Relaxed point defects in AgGaTe2 (I-42d)

Each is one defect in a periodic cell, named by the atoms that it adds and removes. Nearby atoms may have rearranged, and its site needn't be the most stable one. Unless it was free, the lattice is the bulk crystal's, which may come from another functional.

One Te vacancy (Ag16Ga16Te31), relaxed in r2SCAN+rVV10:
63
Lattice="-12.6532 0 0 0 -12.6532 0 18.9798 18.9798 12.0487" pbc="T T T"
Ag -6.36 -6.362 0.03
Ag -6.378 -0.017 0.001
Ag -0.03 0.024 0.036
Ga -3.174 -9.416 0.078
Ag -0.089 -6.399 0.053
Ga -9.516 -3.142 0.053
Ga -9.775 -9.685 0.262
Te -8.129 -7.963 1.49
Te -4.628 -4.75 1.515
Te 1.668 -4.76 1.508
Te -1.688 -1.599 1.545
Te -4.66 1.591 1.497
Te -8.122 -1.501 1.569
Te -1.626 -8.032 1.665
Ag 1.227 1.854 2.006
Ga 3.134 -6.354 3.034
Ga -3.132 -6.348 3.01
Ag -6.304 -3.091 3.022
Ga -3.104 0.097 2.996
Ga 2.975 0.138 2.952
Ag -6.356 3.203 3.016
Ag 0.024 -3.175 3.076
Te -1.255 1.56 4.206
Te 1.438 4.778 4.328
Te 4.745 -4.857 4.497
Te -4.703 -1.37 4.513
Te 4.664 1.509 4.499
Te -4.725 4.848 4.537
Te -1.602 -4.854 4.555
Te 1.603 -1.47 4.561
Ag -2.99 3.047 5.841
Ga -0.021 0.028 5.991
Ga 6.29 0.043 5.999
Ag 3.067 3.271 5.966
Ga 0.012 6.264 5.98
Ga 6.327 6.329 6.021
Ag 9.458 9.516 6.041
Ag 3.156 9.421 6.078
Te 1.457 1.6 7.523
Te 7.813 1.641 7.475
Te 11.169 4.712 7.507
Te 4.819 4.774 7.528
Te 7.776 7.917 7.545
Te 4.858 11.082 7.525
Te 11.14 11.132 7.544
Te 1.396 7.896 7.569
Ga 6.331 3.218 9.034
Ga 12.644 3.163 9.046
Ag 9.536 6.348 9.019
Ag 3.155 12.676 9.028
Ag 3.185 6.396 9.09
Ga 6.34 9.53 9.06
Ga 12.559 9.507 9.094
Ag 9.424 12.705 9.079
Te 14.226 10.965 10.545
Te 4.771 14.349 10.542
Te 14.231 4.644 10.552
Te 7.924 4.694 10.575
Te 4.772 8.086 10.626
Te 7.906 10.933 10.617
Te 11.053 14.373 10.59
Te 10.96 8.052 10.654
Ga 15.823 15.814 12.04
